Relaxed crystal structures

Ti2NbO6 (P42/mnm), relaxed in r2SCAN+U:
{"group": "P4_2/mnm", "cell": {"a": 4.673, "c": 9.081}, "sites": [["Nb", "2a", 0, 0, 0], ["Ti", "4e", 0, 0, 0.3344], ["O", "4f", 0.3071, 0.3071, 0], ["O", "8j", 0.3056, 0.3056, 0.334]]}

Cr2TiO5 (C2/c), relaxed in r2SCAN+U:
{"group": "C2/c", "cell": {"a": 9.789, "b": 5.028, "c": 7.135, "beta": 111.72}, "sites": [["Ti", "4a", 0, 0, 0], ["Cr", "8f", 0.1233, 0.5067, 0.2135], ["O", "4e", 0, 0.1932, 0.25], ["O", "8f", 0.0828, 0.3366, 0.9458], ["O", "8f", 0.1876, 0.8488, 0.1524]]}

Ti3Re2O10 (P42/mnm), relaxed in r2SCAN+U:
{"group": "P4_2/mnm", "cell": {"a": 4.713, "c": 14.494}, "sites": [["Ti", "2a", 0, 0, 0], ["Ti", "4e", 0, 0, 0.2026], ["Re", "4e", 0, 0, 0.409], ["O", "4f", 0.2823, 0.2823, 0], ["O", "8j", 0.3057, 0.3057, 0.1984], ["O", "8j", 0.3026, 0.3026, 0.3997]]}

TiRe2O6 (Pbcn), relaxed in r2SCAN+U:
{"group": "Pbcn", "cell": {"a": 14.165, "b": 5.649, "c": 4.694}, "sites": [["Ti", "4c", 0, 0.1365, 0.25], ["Re", "8d", 0.1653, 0.39, 0.7663], ["O", "8d", 0.0804, 0.365, 0.4276], ["O", "8d", 0.0784, 0.1322, 0.9192], ["O", "8d", 0.2489, 0.1411, 0.6075]]}

Ti5ReO12 (P-1), relaxed in r2SCAN+U:
{"group": "P-1", "cell": {"a": 7.619, "b": 7.607, "c": 7.731, "alpha": 104.88, "beta": 104.17, "gamma": 75.51}, "sites": [["Re", "2i", 0.9632, 0.1731, 0.0266], ["Ti", "2i", 0.794, 0.5441, 0.7139], ["Ti", "2i", 0.6251, 0.8729, 0.3756], ["Ti", "2i", 0.4586, 0.2035, 0.0346], ["Ti", "2i", 0.2909, 0.5419, 0.7107], ["Ti", "2i", 0.1314, 0.8695, 0.3884], ["O", "2i", 0.9446, -0.0186, 0.7914], ["O", "2i", 0.7977, 0.338, 0.4986], ["O", "2i", 0.6253, 0.6608, 0.1659], ["O", "2i", 0.463, -0.0016, 0.8302], ["O", "2i", 0.2849, 0.3332, 0.4999], ["O", "2i", 0.1272, 0.6653, 0.1675], ["O", "2i", 0.9586, 0.4018, 0.236], ["O", "2i", 0.7911, 0.7624, 0.9304], ["O", "2i", 0.6182, 0.0947, 0.5751], ["O", "2i", 0.4595, 0.4125, 0.2497], ["O", "2i", 0.2905, 0.7663, 0.9264], ["O", "2i", 0.1279, 0.0842, 0.5898]]}

Ti3W2O10 (P21/c), relaxed in r2SCAN+U:
{"group": "P2_1/c", "cell": {"a": 4.648, "b": 4.654, "c": 15.827, "beta": 106.33}, "sites": [["Ti", "2a", 0, 0, 0], ["Ti", "4e", 0.1956, 0.0034, 0.2008], ["W", "4e", 0.3984, 0.0046, 0.3985], ["O", "4e", 0.0924, 0.6979, 0.4], ["O", "4e", 0.0939, 0.2112, 0.2948], ["O", "4e", 0.2944, 0.2031, 0.4979], ["O", "4e", 0.2942, 0.6875, 0.6], ["O", "4e", 0.4952, 0.689, 0.7969]]}
